Relaxed structures: Im-3m Li(110) on P21/m MoTe2(001)

11 cells of Li(110) on 4 of MoTe2(001), with [3-31] along [1-10]; the film is strained by −1.2% and −4.5% in the plane and +1.5% along its normal. The learned potential PET-MAD placed the film on the substrate, for up to three pairs of terminations. DFT then relaxed up to 6 Å on each side of the interface, with the rest of the substrate held and the rest of the film rigid, and the same atoms of each slab alone.

The interface (Li55Mo16Te32), relaxed in r2SCAN+rVV10:
103
Lattice="3.4973 6.3308 0 -10.4918 6.3308 0 0 0 35.84" pbc="T T F"
Te -6.115 5.041 6.558
Te -2.618 5.041 6.558
Te 0.879 5.041 6.558
Te -6.115 11.372 6.558
Te -0.872 1.897 7.128
Te -7.867 8.228 7.128
Te -4.369 8.228 7.128
Te -0.872 8.228 7.128
Mo -4.368 4.376 8.509
Mo -0.871 4.376 8.509
Mo -7.865 10.707 8.509
Mo -4.368 10.707 8.509
Mo -9.618 6.663 8.709
Mo -6.121 6.663 8.709
Mo -2.623 6.663 8.709
Mo 0.874 6.663 8.709
Te -2.622 2.803 10.057
Te 0.875 2.803 10.057
Te -6.119 9.134 10.057
Te -2.622 9.134 10.057
Te -7.869 5.999 10.658
Te -4.372 5.999 10.658
Te -0.874 5.999 10.658
Te 2.623 5.999 10.658
Te -7.846 9.654 13.641
Te -4.356 3.324 13.66
Te -4.412 9.761 13.739
Te -0.922 3.437 13.8
Te -6.115 6.507 14.147
Te 0.9 6.505 14.173
Te -9.661 6.633 14.31
Te -2.658 6.616 14.306
Mo -6.031 4.036 15.614
Mo 1.016 4.025 15.621
Mo -6.244 10.436 15.648
Mo -2.78 4.095 15.691
Mo -1.105 1.747 15.839
Mo -7.67 8.048 15.787
Mo -0.685 8.041 15.793
Mo -4.6 8.089 15.792
Te -7.845 5.57 17.133
Te -0.826 5.557 17.124
Te -4.477 5.684 17.125
Te 2.552 5.643 17.178
Te 0.879 2.285 17.633
Te -2.631 8.613 17.614
Te -2.681 2.495 17.939
Te -6.161 8.889 17.885
Li -2.776 5.168 19.132
Li -5.869 4.65 19.193
Li -7.885 7.248 19.335
Li -8.078 10.43 19.429
Li -0.412 3.78 19.458
Li 0.018 6.511 19.531
Li -4.703 7.35 19.475
Li -0.527 0.704 19.603
Li -5.145 10.796 19.636
Li -2.215 8.398 20.23
Li -2.871 2.709 20.492
Li 1.133 2.316 21.918
Li -6.472 9.054 21.904
Li -6.781 6.159 22.031
Li 1.5 5.211 22.068
Li -1.389 4.616 22.157
Li -3.826 6.751 22.215
Li -6.139 12.039 22.187
Li -4.426 4.015 22.303
Li -3.722 9.656 22.287
Li -0.912 7.376 22.433
Li -1.523 1.646 22.483
Li -0.396 0.507 24.726
Li -2.939 2.81 24.726
Li -0.078 3.385 24.726
Li -5.483 5.112 24.726
Li -2.621 5.687 24.726
Li 0.24 6.263 24.726
Li -8.026 7.414 24.726
Li -5.165 7.989 24.726
Li -2.303 8.565 24.726
Li -7.708 10.291 24.726
Li -4.847 10.867 24.726
Li -1.669 1.66 27.163
Li 1.193 2.235 27.163
Li -4.212 3.962 27.163
Li -1.351 4.537 27.163
Li 1.511 5.113 27.163
Li -6.756 6.264 27.163
Li -3.894 6.84 27.163
Li -1.033 7.415 27.163
Li -6.438 9.142 27.163
Li -3.576 9.717 27.163
Li -6.12 12.019 27.163
Li -0.397 0.517 29.544
Li -2.941 2.819 29.544
Li -0.079 3.394 29.544
Li -5.484 5.121 29.544
Li -2.623 5.696 29.544
Li 0.239 6.272 29.544
Li -8.028 7.423 29.544
Li -5.166 7.998 29.544
Li -2.305 8.574 29.544
Li -7.71 10.3 29.544
Li -4.848 10.876 29.544

The strained slab of Im-3m Li(110) alone (Li55), relaxed in r2SCAN+rVV10:
55
Lattice="3.4973 6.3308 0 -10.4918 6.3308 0 0 0 23.04" pbc="T T F"
Li -0.399 0.491 6.626
Li -2.943 2.794 6.626
Li -0.082 3.369 6.626
Li -5.486 5.096 6.626
Li -2.625 5.671 6.626
Li 0.236 6.247 6.626
Li -8.03 7.398 6.626
Li -5.168 7.973 6.626
Li -2.307 8.549 6.626
Li -7.712 10.275 6.626
Li -4.851 10.851 6.626
Li -1.671 1.637 9.06
Li 1.191 2.213 9.06
Li -4.214 3.939 9.06
Li -1.353 4.515 9.06
Li 1.509 5.091 9.06
Li -6.758 6.242 9.06
Li -3.896 6.817 9.06
Li -1.035 7.393 9.06
Li -6.44 9.119 9.06
Li -3.578 9.695 9.06
Li -6.122 11.997 9.06
Li -0.399 0.483 11.517
Li -2.942 2.785 11.517
Li -0.081 3.36 11.517
Li -5.486 5.087 11.517
Li -2.624 5.662 11.517
Li 0.237 6.238 11.517
Li -8.029 7.389 11.517
Li -5.168 7.964 11.517
Li -2.307 8.54 11.517
Li -7.711 10.266 11.517
Li -4.85 10.842 11.517
Li -1.672 1.635 13.954
Li 1.19 2.211 13.954
Li -4.215 3.937 13.954
Li -1.354 4.513 13.954
Li 1.508 5.088 13.954
Li -6.759 6.239 13.954
Li -3.897 6.815 13.954
Li -1.036 7.39 13.954
Li -6.441 9.117 13.954
Li -3.579 9.692 13.954
Li -6.123 11.994 13.954
Li -0.4 0.492 16.335
Li -2.944 2.794 16.335
Li -0.082 3.369 16.335
Li -5.487 5.096 16.335
Li -2.626 5.671 16.335
Li 0.236 6.247 16.335
Li -8.031 7.398 16.335
Li -5.169 7.973 16.335
Li -2.308 8.549 16.335
Li -7.713 10.275 16.335
Li -4.851 10.851 16.335

The interface (Li55Mo16Te32), relaxed in r2SCAN+rVV10:
103
Lattice="3.4973 6.3308 0 -10.4918 6.3308 0 0 0 35.84" pbc="T T F"
Te -4.371 3.628 6.545
Te -0.874 3.628 6.545
Te -7.869 9.959 6.545
Te -4.371 9.959 6.545
Te -9.618 6.771 7.117
Te -6.12 6.771 7.117
Te -2.623 6.771 7.117
Te 0.874 6.771 7.117
Mo -6.119 4.297 8.493
Mo -2.622 4.297 8.493
Mo 0.876 4.297 8.493
Mo -6.119 10.628 8.493
Mo -0.877 2.01 8.697
Mo -7.871 8.34 8.697
Mo -4.374 8.34 8.697
Mo -0.877 8.34 8.697
Te -7.876 5.863 10.044
Te -4.378 5.863 10.044
Te -0.881 5.863 10.044
Te 2.616 5.863 10.044
Te -2.623 2.672 10.646
Te 0.874 2.672 10.646
Te -6.12 9.003 10.646
Te -2.623 9.003 10.646
Te -6.113 6.476 13.592
Te 0.87 6.47 13.571
Te -9.547 6.357 13.738
Te -2.566 6.357 13.681
Te -4.36 3.317 14.075
Te -7.875 9.652 14.099
Te -0.81 3.19 14.235
Te -4.313 9.54 14.233
Mo -7.678 5.722 15.631
Mo -0.723 5.711 15.589
Mo -4.449 5.775 15.558
Mo 2.493 5.789 15.56
Mo -2.795 1.771 15.707
Mo -6.28 8.113 15.717
Mo -2.378 8.053 15.72
Mo -9.364 8.071 15.763
Te -5.997 4.123 17.063
Te -2.622 4.248 17.061
Te 0.966 4.17 17.113
Te -6.143 10.597 17.051
Te -0.855 1.207 17.562
Te -4.343 7.536 17.554
Te -0.806 7.272 17.815
Te -7.788 7.334 17.867
Li -7.686 4.667 19.057
Li -4.567 5.152 19.097
Li -2.567 2.569 19.277
Li 1.105 5.721 19.364
Li -2.262 8.804 19.42
Li -6.562 12.366 19.393
Li 0.587 2.778 19.53
Li -6.927 9.624 19.47
Li -1.814 5.362 19.572
Li -4.72 7.719 20.188
Li -7.593 7.118 20.431
Li -1.089 1.169 21.873
Li -0.48 7.096 21.862
Li -3.665 3.662 21.968
Li 2.062 4.602 21.998
Li -0.794 4.111 22.121
Li -5.545 11.521 22.091
Li -6.026 5.788 22.228
Li -3.219 6.478 22.24
Li -3.125 9.385 22.168
Li -8.918 8.169 22.428
Li -6.04 8.756 22.382
Li -2.408 2.411 24.666
Li 0.453 2.986 24.666
Li -4.952 4.713 24.666
Li -2.09 5.289 24.666
Li 0.771 5.864 24.666
Li -10.357 6.44 24.666
Li -7.495 7.015 24.666
Li -4.634 7.591 24.666
Li -1.772 8.166 24.666
Li -7.177 9.893 24.666
Li -4.316 10.468 24.666
Li -1.138 1.261 27.103
Li -3.681 3.563 27.103
Li -0.82 4.139 27.103
Li 2.042 4.714 27.103
Li -6.225 5.865 27.103
Li -3.363 6.441 27.103
Li -0.502 7.016 27.103
Li -8.768 8.168 27.103
Li -5.907 8.743 27.103
Li -3.045 9.319 27.103
Li -5.589 11.621 27.103
Li -2.41 2.42 29.484
Li 0.452 2.995 29.484
Li -4.953 4.722 29.484
Li -2.092 5.298 29.484
Li 0.77 5.873 29.484
Li -10.358 6.449 29.484
Li -7.497 7.024 29.484
Li -4.635 7.6 29.484
Li -1.774 8.175 29.484
Li -7.179 9.902 29.484
Li -4.317 10.477 29.484
